Relaxed point defects in GaSbO4 (I41md)

Each is one defect in a periodic cell, named by the atoms that it adds and removes. Nearby atoms may have rearranged, and its site needn't be the most stable one. Unless it was free, the lattice is the bulk crystal's, which may come from another functional.

Ga in place of one Sb atom (Ga17O64Sb15, charge -1, atomic moments summing to 0.8 μB), loosely relaxed in r2SCAN:
96
Lattice="6.5091 -6.5091 6.0911 6.5091 6.5091 6.0911 -6.5091 -6.5091 6.0911" pbc="T T T"
Ga 0.002 0.002 0.02
O 1.257 0.001 1.528
O 0.002 -2 3.067
Ga 0.002 0.001 3.056
O 1.29 0.002 4.55
Ga 3.234 0.001 4.522
O -2.011 -3.252 4.576
O 2.016 -3.252 4.577
O 4.507 -3.254 4.577
Sb 0.002 -3.231 4.584
O 4.507 3.257 4.577
Ga 0.003 0.002 6.004
O -3.234 -5.256 6.092
O 3.239 -5.256 6.093
O 0.002 -4.527 6.063
Sb -3.251 -3.259 6.133
Sb 3.256 -3.259 6.133
O 0.002 -1.958 6.078
O 6.512 -1.97 6.097
O 3.26 -1.25 6.102
O 3.261 1.253 6.101
O 6.511 1.974 6.097
O -1.259 -6.508 7.618
O 1.263 -6.507 7.618
O 5.256 -6.508 7.619
Ga 0.002 -3.253 7.565
O 4.538 -3.255 7.604
Ga 6.512 -3.301 7.598
O -1.96 -3.244 7.601
O 1.964 -3.245 7.601
O 1.249 0.002 7.625
O 5.257 0.001 7.62
O 7.765 0.002 7.62
O 4.538 3.259 7.604
Ga 6.512 3.304 7.598
Sb -3.306 -6.508 7.659
Sb 3.309 -6.508 7.659
Sb 3.253 0.002 7.658
O 0.002 -8.516 9.144
O -3.227 -7.8 9.131
O 3.231 -7.8 9.131
O -3.227 -5.215 9.131
O 3.231 -5.215 9.131
O 0.002 -4.499 9.144
Ga -3.252 -3.257 9.094
Ga 3.256 -3.256 9.094
O 0.003 -2.008 9.149
O 6.511 -1.992 9.139
O 3.254 -1.288 9.125
O 3.255 1.291 9.126
O 6.511 1.994 9.139
Sb 0.002 -6.507 9.17
O 6.511 -4.507 9.158
Sb 0.003 0.002 9.194
Sb 6.511 0.002 9.179
O -1.285 -6.507 10.647
O 1.289 -6.507 10.648
Ga 3.278 -6.508 10.614
O 5.223 -6.508 10.641
Ga 3.254 0.001 10.618
O 5.221 0.001 10.647
O 7.801 0.002 10.647
Ga 9.769 0.001 10.618
Sb 0.003 -9.756 10.712
O 2.007 -9.763 10.668
Sb 0.003 -3.258 10.713
O 2.007 -3.252 10.668
O 4.498 -3.254 10.667
Sb 6.511 -3.275 10.675
O 8.525 -3.255 10.668
O 1.289 0.002 10.66
Ga 0.002 -6.507 12.138
Ga 6.511 0.001 12.14
O 0.003 -11.045 12.169
O 3.253 -7.759 12.193
O 3.252 -5.256 12.192
O 6.511 -4.548 12.168
Sb 3.258 -3.248 12.225
Sb 9.765 -3.247 12.225
O 0.002 -1.969 12.169
O 6.511 -1.98 12.154
O 3.275 -1.251 12.184
O 9.747 -1.251 12.184
O 1.976 -9.765 13.695
Sb 3.261 -6.507 13.749
O 5.265 -6.508 13.716
O 4.549 -3.262 13.693
Ga 6.511 -3.254 13.655
O 8.473 -3.262 13.692
O 1.976 -3.25 13.695
O 3.259 -7.797 15.217
O 3.259 -5.218 15.217
O 6.511 -4.498 15.24
Ga 3.257 -3.25 15.185
Ga 9.765 -3.25 15.185
O 5.225 -6.508 16.751

Sb in place of one O atom (Ga16O63Sb17, charge +1), loosely relaxed in r2SCAN:
96
Lattice="6.5091 -6.5091 6.0911 6.5091 6.5091 6.0911 -6.5091 -6.5091 6.0911" pbc="T T T"
O 1.34 0.169 1.299
O 3.195 1.275 3.038
O -0.008 -2.04 3.086
Sb 0.048 -0.085 3.321
Ga 3.289 -0.024 4.528
O -1.998 -3.251 4.551
O 4.482 -3.257 4.615
O 1.977 -3.22 4.554
O 4.552 3.226 4.597
Sb -0.019 -3.267 4.656
O 1.392 -0.231 4.822
O 3.194 -5.286 6.081
O -3.163 -5.238 6.06
O 0.04 -4.577 6.091
Sb -3.178 -3.255 6.115
Sb 3.132 -3.335 6.108
O -0.045 -2.02 6.142
O 6.44 -1.905 6.094
O 3.263 1.243 6.09
Sb 3.271 3.266 6.149
O 6.505 4.479 6.108
Ga -0.019 -0.036 6.168
O 3.508 -1.326 6.253
O 5.257 -6.479 7.515
O 1.282 -6.555 7.625
Sb -3.213 -6.502 7.623
O -1.225 -6.515 7.62
O 4.461 -3.459 7.581
O -1.951 -3.291 7.633
Ga -0.022 -3.292 7.597
O 1.932 -3.255 7.635
Ga 5.257 -1.827 7.578
O 5.255 0.083 7.604
O 7.773 0.086 7.614
O 4.55 3.202 7.624
Ga 6.512 3.245 7.588
Sb 3.306 -6.534 7.654
O 1.243 -0.085 7.681
Sb 3.167 0.114 7.667
Sb 6.858 -4.325 7.83
O 6.419 -1.812 9.026
O 3.479 -1.319 8.999
O -0.011 -8.513 9.141
O -3.27 -7.787 9.108
O 3.306 -7.806 9.137
O 3.27 -5.264 9.149
O 0.031 -4.531 9.145
O -0.024 -2.023 9.148
O 9.734 -1.3 9.124
Sb 0.027 -6.517 9.16
Ga 3.138 -3.342 9.162
Ga -3.174 -3.249 9.152
Sb -0.011 -0.01 9.214
Sb 6.599 0.095 9.235
O 3.222 1.299 9.18
O 9.76 1.284 9.161
O 6.532 2.037 9.159
O -1.26 -6.488 10.637
O 1.326 -6.538 10.624
Ga 3.283 -6.544 10.649
O 1.338 -0.136 10.605
Ga 3.32 -0.031 10.626
Ga 9.776 -0.041 10.628
Sb -0.017 -9.719 10.691
O 1.993 -9.706 10.709
Sb 6.502 -3.422 10.719
Sb -0.003 -3.267 10.689
O 4.398 -3.263 10.68
O 1.958 -3.237 10.685
O 8.609 -3.238 10.694
O 7.84 -0.006 10.697
O 5.259 0.065 10.66
O 5.192 -6.617 10.832
O 0.052 -11.167 11.967
Ga 0.115 -6.398 12.085
Ga 0.001 -0.174 12.09
O 3.22 -7.782 12.24
O 3.237 -5.27 12.21
O 0.024 -4.529 12.177
Sb 3.249 -3.261 12.245
O 6.501 -2.039 12.153
O 3.306 -1.255 12.178
O 9.779 -1.266 12.197
Ga 6.529 -0.079 12.151
O 6.525 -4.621 12.332
O 2.058 -9.822 13.69
O 4.535 -3.264 13.718
Ga 6.509 -3.279 13.676
O 8.492 -3.276 13.717
O 1.962 -3.241 13.71
Sb 3.257 -6.499 13.768
O 5.246 -6.545 13.779
Ga 3.268 -3.253 15.182
Ga 9.744 -3.228 15.196
O 6.516 -4.514 15.271
O 5.214 -6.581 16.748

Sb in place of one O atom (Ga16O63Sb17, charge +3), loosely relaxed in r2SCAN:
96
Lattice="6.5091 -6.5091 6.0911 6.5091 6.5091 6.0911 -6.5091 -6.5091 6.0911" pbc="T T T"
O 1.354 -0.11 1.684
O -0.017 -1.999 3.041
Ga 3.257 -0.005 4.534
O -1.97 -3.247 4.572
Sb 0.011 -3.229 4.623
O 1.984 -3.247 4.56
O 4.444 -3.226 4.575
O 1.297 0.012 4.567
O 4.562 3.459 4.669
O -3.548 -5.25 6.111
O 3.234 -5.233 6.105
O 0.005 -4.523 6.093
Sb 3.23 -3.211 6.114
O 0.008 -1.951 6.093
O 6.513 -1.895 6.104
O 3.261 -1.228 6.11
Ga 0.013 -0.003 6.051
O 3.291 1.24 6.093
O 4.596 3.505 7.45
O 4.594 -3.293 7.547
O 5.192 -6.557 7.612
O -1.228 -6.484 7.595
O 1.215 -6.49 7.624
O -2.004 -3.251 7.578
Ga 0.006 -3.231 7.557
O 1.993 -3.24 7.617
O 1.265 -0.027 7.619
O 5.26 -0.002 7.63
O 7.759 0.041 7.644
Ga 6.623 3.188 7.599
Sb -3.172 -6.54 7.712
Sb 3.154 -6.388 7.721
Ga 6.477 -2.937 7.665
Sb 3.257 0.005 7.66
Ga 3.305 -9.693 9.083
O -0.002 -8.506 9.108
O 3.235 -7.733 9.121
O -3.196 -5.19 9.137
O -0.027 -4.512 9.1
O 6.497 -4.484 9.097
Ga 3.299 -3.217 9.083
O 3.298 -1.278 9.129
O 9.738 -1.259 9.13
O 3.344 1.333 9.087
O 6.478 2.036 9.137
O -3.17 -7.798 9.17
Sb -0.02 -6.521 9.193
Sb 6.499 -6.516 9.218
O 3.267 -5.15 9.174
O 0.009 -2.005 9.171
O 6.514 -1.931 9.226
Sb 6.492 0.067 9.177
O 1.362 0.078 10.53
O 2.094 -9.682 10.613
O 1.283 -6.461 10.636
Ga 3.247 -6.47 10.64
O 2.049 -3.26 10.649
O 8.522 -3.269 10.62
Ga 3.357 -0.002 10.582
O 7.769 0.066 10.648
Ga 9.65 0.122 10.57
Sb -0.016 -9.72 10.651
O -1.286 -6.487 10.657
O 5.212 -6.492 10.662
Sb 0.084 -3.353 10.661
Sb 6.502 -3.279 10.705
O 4.524 -3.22 10.661
O 5.236 0.06 10.679
Ga 0.005 -6.492 12.147
O 0.228 -2.027 12.133
Ga 6.518 0.013 12.139
Sb 0.658 -12.043 12.158
Sb 3.261 -9.674 12.181
O 3.222 -7.71 12.191
O 3.264 -5.227 12.195
O 0.006 -4.559 12.183
O 6.548 -4.553 12.162
Sb 9.674 -3.338 12.202
Sb 3.284 -3.227 12.219
O 6.573 -1.968 12.155
O 3.266 -1.209 12.183
O 9.763 -1.205 12.182
Ga 11.649 -1.236 12.186
O 1.89 -9.798 13.623
Ga 6.499 -3.269 13.638
O 5.235 -6.571 13.683
Sb 3.245 -6.477 13.74
O 2.014 -3.248 13.706
O 4.557 -3.199 13.675
O 8.494 -3.249 13.711
O 6.45 -4.558 15.091
Ga 3.245 -9.736 15.154
Sb 6.471 -6.513 15.208
O 3.297 -5.186 15.201
Ga 3.284 -3.231 15.188
O 5.225 -6.501 16.807

Sb in place of one O atom (Ga16O63Sb17, charge +5), loosely relaxed in r2SCAN:
96
Lattice="6.5091 -6.5091 6.0911 6.5091 6.5091 6.0911 -6.5091 -6.5091 6.0911" pbc="T T T"
O 1.31 0.018 1.546
O 0.008 -1.979 3.019
O 3.274 -1.319 3.076
O 1.281 0.023 4.54
Ga 3.239 -0.011 4.536
O 4.532 -3.294 4.606
O -2.03 -3.222 4.557
Sb 0.011 -3.209 4.605
O 2.016 -3.247 4.565
O 4.557 3.425 4.645
O -3.486 -5.25 6.103
O 3.231 -5.239 6.107
O -0.025 -4.494 6.069
Sb 3.224 -3.231 6.138
O -0.012 -1.932 6.08
O 3.245 -1.246 6.102
O 3.298 1.226 6.088
Sb 3.192 3.168 6.114
Ga 0.019 -3.205 7.548
O 4.591 3.467 7.477
O -1.217 -6.456 7.584
O 5.216 -6.487 7.593
O 1.217 -6.447 7.608
O 4.575 -3.3 7.567
O -1.998 -3.24 7.6
O 1.979 -3.247 7.626
O 5.265 -0.047 7.611
O 7.747 0.014 7.616
Ga 6.603 3.174 7.581
Sb -3.138 -6.583 7.719
Sb 3.153 -6.399 7.722
Ga 6.436 -2.988 7.707
O 1.244 0.03 7.658
Sb 3.248 -0.002 7.655
O 0.018 -8.436 9.012
O 3.214 -7.761 9.124
O -3.2 -5.223 9.123
O -0.033 -4.476 9.103
O 6.494 -4.478 9.103
Ga -3.23 -3.245 9.102
Ga 3.278 -3.232 9.103
O 3.278 -1.294 9.114
O 9.714 -1.277 9.111
O 3.338 1.314 9.101
O 6.469 2.045 9.137
Ga 3.301 3.291 9.053
Sb 6.467 -6.497 9.209
Sb -0.007 -6.443 9.172
O 3.25 -5.167 9.18
O 0.021 -1.986 9.179
O 6.538 -1.938 9.217
Sb 6.5 0.064 9.167
Sb -0.049 -9.545 10.548
O -1.282 -6.573 10.638
O 1.27 -6.515 10.64
Ga 3.245 -6.467 10.637
O 8.531 -3.283 10.63
Ga 3.387 -0.058 10.561
O 1.367 0.045 10.622
O 7.772 0.069 10.641
Ga 9.648 0.101 10.572
O 1.938 -9.838 10.699
O 5.2 -6.496 10.663
Sb 0.083 -3.325 10.67
O 2.048 -3.263 10.666
Sb 6.513 -3.264 10.713
O 4.529 -3.22 10.666
O 5.247 0.045 10.667
Ga -0.005 -6.48 12.139
Ga 6.513 -6.498 12.149
Ga 6.529 0.024 12.122
Sb 0.939 -11.835 12.171
Sb 3.29 -9.641 12.206
O 0.001 -8.517 12.171
O 3.201 -7.711 12.19
O 3.263 -5.243 12.196
O -0.014 -4.564 12.161
O 6.538 -4.551 12.168
Sb 3.295 -3.25 12.225
O 0.207 -2.025 12.152
O 6.576 -1.96 12.157
O 3.283 -1.22 12.195
O 9.8 -1.213 12.195
Ga 11.691 -1.137 12.181
O 1.864 -9.907 13.578
Ga 6.51 -3.27 13.61
Sb 3.245 -6.473 13.749
O 5.248 -6.502 13.728
O 2.005 -3.26 13.691
O 8.488 -3.279 13.705
O 4.568 -3.228 13.701
O 3.269 -5.192 15.212
Ga 3.254 -3.264 15.179
Sb 6.474 -6.511 15.271
O 6.49 -4.485 15.282
O 5.195 -6.489 16.79

Sb in place of one O atom (Ga16O63Sb17, charge +2, atomic moments summing to 0.8 μB), loosely relaxed in r2SCAN:
96
Lattice="6.5091 -6.5091 6.0911 6.5091 6.5091 6.0911 -6.5091 -6.5091 6.0911" pbc="T T T"
O 1.299 0.066 1.453
O 3.222 1.282 3.036
O -0.019 -2.065 3.065
Sb 0.026 -0.135 3.178
O 1.978 -3.219 4.549
Ga 3.305 -0.014 4.521
O -1.995 -3.281 4.554
Sb -0.016 -3.29 4.648
O 4.486 -3.284 4.627
O 4.558 3.218 4.605
O 1.347 -0.126 4.672
O 3.212 -5.299 6.097
O -3.241 -5.25 6.092
O 0.054 -4.577 6.097
Sb -3.179 -3.258 6.117
Sb 3.13 -3.347 6.103
O -0.03 -1.998 6.099
O 6.42 -1.941 6.13
Ga -0.019 -0.024 6.11
O 3.224 1.244 6.073
O 6.494 4.485 6.116
O 3.477 -1.318 6.242
Sb 3.273 3.27 6.151
O 1.275 -6.573 7.628
Sb -3.202 -6.518 7.648
O -1.221 -6.514 7.621
O 5.276 -6.492 7.589
O 4.482 -3.467 7.581
O -1.946 -3.295 7.622
Ga -0.016 -3.278 7.589
O 1.941 -3.249 7.632
Ga 5.156 -1.771 7.568
O 5.246 0.121 7.6
O 7.779 0.056 7.612
O 4.55 3.168 7.624
Ga 6.515 3.209 7.576
Sb 3.278 -6.542 7.667
O 1.231 -0.096 7.656
Sb 3.144 0.148 7.668
Sb 6.82 -4.153 7.844
O 6.383 -1.845 8.982
O 3.49 -1.311 8.971
O -3.242 -7.798 9.131
O 3.331 -7.811 9.146
O 3.245 -5.262 9.145
O 0.04 -4.529 9.144
O -0.033 -2.02 9.141
O -0.023 -8.516 9.156
Sb 0.023 -6.515 9.167
Ga 3.138 -3.343 9.167
Ga -3.154 -3.246 9.163
Sb 6.604 0.068 9.231
O 3.196 1.302 9.197
O 9.759 1.276 9.161
O 6.549 2.017 9.16
O 1.327 -6.566 10.629
Ga 3.278 -6.537 10.647
O 1.337 -0.146 10.609
Ga 3.316 -0.034 10.635
Ga 9.788 -0.046 10.628
Sb -0.016 -9.728 10.702
O 1.992 -9.694 10.72
O -1.25 -6.492 10.655
O 5.221 -6.523 10.725
Sb 0.003 -3.26 10.688
O 4.4 -3.26 10.681
O 1.962 -3.215 10.683
O 8.611 -3.217 10.697
O 7.842 -0.036 10.697
O 5.258 0.058 10.658
Sb 6.504 -3.432 10.76
O 0.096 -11.17 12.018
Ga 0.124 -6.406 12.092
Ga 0.027 -0.163 12.097
O 3.27 -7.78 12.223
O 3.24 -5.274 12.203
O 0.051 -4.534 12.166
Sb 3.248 -3.262 12.247
O 6.495 -2.041 12.17
O 3.292 -1.25 12.192
O 9.818 -1.26 12.212
Ga 6.528 -0.087 12.153
O 6.537 -4.622 12.354
O 2.058 -9.778 13.708
O 4.536 -3.271 13.719
Ga 6.509 -3.272 13.699
O 8.495 -3.263 13.722
O 1.965 -3.243 13.713
Sb 3.269 -6.503 13.765
O 5.254 -6.541 13.754
O 3.256 -7.809 15.217
Ga 3.274 -3.265 15.182
Ga 9.744 -3.231 15.199
Sb 6.494 -6.522 15.295
O 6.528 -4.518 15.284
O 5.228 -6.557 16.763

Sb in place of one O atom (Ga16O63Sb17, charge +4, atomic moments summing to 0.8 μB), loosely relaxed in r2SCAN:
96
Lattice="6.5091 -6.5091 6.0911 6.5091 6.5091 6.0911 -6.5091 -6.5091 6.0911" pbc="T T T"
O 1.323 -0.054 1.613
O -0.009 -1.991 3.03
O 1.289 0.017 4.55
Ga 3.249 -0.007 4.53
O -1.998 -3.238 4.568
Sb 0.007 -3.221 4.616
O 1.996 -3.244 4.561
O 4.479 -3.247 4.583
O 4.563 3.462 4.675
O -3.548 -5.251 6.109
O 3.233 -5.231 6.102
O -0.001 -4.512 6.082
Sb 3.227 -3.216 6.123
O 0.004 -1.942 6.087
O 3.252 -1.233 6.104
Ga 0.013 0.002 6.054
O 3.29 1.233 6.091
O 4.593 3.507 7.445
O 4.592 -3.293 7.549
O -1.222 -6.472 7.589
O 1.218 -6.472 7.621
O 5.219 -6.527 7.58
O -2.002 -3.251 7.582
Ga 0.01 -3.223 7.551
O 1.99 -3.241 7.623
O 1.257 -0.004 7.638
O 5.264 -0.021 7.619
O 7.755 0.025 7.634
Ga 6.623 3.18 7.593
Sb -3.157 -6.546 7.709
Sb 3.157 -6.387 7.717
Ga 6.47 -2.961 7.681
Sb 3.255 0 7.66
O 0.001 -8.478 9.075
O 3.243 -7.74 9.117
O -3.202 -5.2 9.129
O -0.032 -4.497 9.102
O 6.493 -4.484 9.098
Ga 3.298 -3.221 9.089
O 3.296 -1.283 9.126
O 9.749 -1.258 9.132
O 3.344 1.327 9.091
O 6.472 2.041 9.136
O -3.211 -7.804 9.159
Sb -0.016 -6.486 9.183
Sb 6.476 -6.509 9.217
O 3.273 -5.156 9.173
O 0.011 -2.001 9.173
O 6.516 -1.934 9.222
Sb 6.494 0.065 9.172
Sb -0.028 -9.651 10.609
O 2.033 -9.735 10.636
O -1.287 -6.518 10.649
O 1.279 -6.48 10.636
Ga 3.245 -6.468 10.64
O 8.524 -3.274 10.619
O 1.37 0.047 10.568
Ga 3.375 -0.02 10.578
O 7.771 0.068 10.642
Ga 9.648 0.12 10.575
O 5.206 -6.492 10.667
Sb 0.091 -3.344 10.666
O 2.054 -3.263 10.654
Sb 6.504 -3.274 10.708
O 4.527 -3.222 10.665
O 5.243 0.058 10.677
Ga 0.002 -6.49 12.141
O 0.23 -2.022 12.141
Ga 6.527 0.017 12.133
Sb 0.731 -12.009 12.16
Sb 3.26 -9.667 12.193
O 0.007 -8.451 12.182
O 3.216 -7.713 12.19
O 3.264 -5.233 12.197
O 0.001 -4.561 12.176
O 6.55 -4.551 12.167
Sb 9.668 -3.345 12.203
Sb 3.291 -3.236 12.222
O 6.577 -1.965 12.156
Ga 11.638 -1.258 12.191
O 3.273 -1.212 12.189
O 9.756 -1.205 12.187
O 1.887 -9.81 13.625
Ga 6.5 -3.268 13.629
Sb 3.246 -6.478 13.744
O 5.244 -6.538 13.701
O 2.014 -3.255 13.701
O 8.488 -3.261 13.715
O 4.562 -3.211 13.687
Ga 3.255 -9.736 15.163
Sb 6.469 -6.522 15.234
O 3.298 -5.189 15.208
O 6.47 -4.532 15.177
Ga 3.272 -3.243 15.185
Ga 9.806 -3.195 15.167
O 5.246 -6.497 16.836

Sb in place of one Ga atom (Ga15O64Sb17, charge +2), loosely relaxed in r2SCAN:
96
Lattice="6.5091 -6.5091 6.0911 6.5091 6.5091 6.0911 -6.5091 -6.5091 6.0911" pbc="T T T"
O 1.242 0 1.534
O 0 -1.995 3.052
Sb 0 0 3.158
Ga 3.264 0 4.526
O -2.011 -3.255 4.574
Sb 0 -3.251 4.622
O 2.011 -3.256 4.575
O 4.516 -3.267 4.578
O 1.301 0 4.578
O 4.516 3.267 4.578
O -3.287 -5.268 6.097
O 3.287 -5.268 6.097
O -0.001 -4.544 6.079
Sb 3.254 -3.247 6.135
O 0 -1.961 6.084
O 3.266 -1.247 6.098
Ga 0 0 6.05
O 3.266 1.246 6.098
Sb 3.254 3.247 6.135
O -1.232 -6.51 7.614
O 1.231 -6.509 7.614
O 5.267 -6.509 7.625
O -1.97 -3.259 7.604
Ga 0 -3.256 7.558
O 1.969 -3.26 7.604
O 4.553 -3.26 7.599
Ga 6.509 -3.204 7.605
O 1.258 0.001 7.607
O 5.269 -0.001 7.619
O 7.749 0 7.619
Ga 6.509 3.203 7.605
O 4.554 3.26 7.599
Sb -3.2 -6.509 7.658
Sb 3.199 -6.509 7.658
Sb 3.27 0 7.654
O 0 -8.51 9.121
O -3.268 -7.793 9.119
O 3.266 -7.794 9.118
O -3.268 -5.225 9.119
O 3.268 -5.225 9.119
O -0.001 -4.51 9.12
O 6.509 -4.514 9.144
Ga 3.258 -3.252 9.091
O 3.239 -1.282 9.131
Sb 0 -0.001 9.107
O 3.241 1.281 9.132
Ga 3.258 3.252 9.091
Sb 0 -6.51 9.179
O 0 -1.993 9.155
O 6.51 -2.004 9.16
Sb 6.51 0 9.177
O 6.509 2.003 9.16
O -1.283 -6.51 10.646
O 1.283 -6.509 10.646
Ga 3.244 -6.509 10.617
O 1.28 0.001 10.647
Ga 3.323 -0.001 10.613
Ga 9.697 0 10.612
O 1.992 -9.777 10.668
Sb 0 -9.722 10.672
O 5.208 -6.51 10.669
Sb 0 -3.298 10.672
O 4.498 -3.253 10.666
Sb 6.509 -3.257 10.713
O 8.52 -3.254 10.666
O 1.992 -3.243 10.668
O 5.236 -0.001 10.651
O 7.783 0 10.651
Ga 0 -6.51 12.137
Sb -0.001 0 12.15
Ga 6.51 0 12.135
O -0.001 -11.058 12.174
Sb 3.255 -9.756 12.226
O 0 -8.491 12.172
O 3.242 -7.756 12.189
O 3.243 -5.263 12.189
O -0.001 -4.529 12.172
O 6.509 -4.549 12.175
Sb 3.254 -3.262 12.226
O 0 -1.96 12.174
O 6.51 -1.966 12.171
O 3.22 -1.242 12.187
O 9.796 -1.242 12.188
Ga 6.509 -3.254 13.649
O 1.955 -9.77 13.69
Sb 3.239 -6.509 13.745
O 5.251 -6.51 13.698
O 8.478 -3.252 13.695
O 1.955 -3.249 13.69
O 4.54 -3.249 13.695
Ga 3.251 -9.761 15.182
O 3.269 -7.791 15.222
O 3.269 -5.227 15.222
O 6.507 -4.517 15.245
Ga 3.251 -3.257 15.182
O 5.227 -6.511 16.738
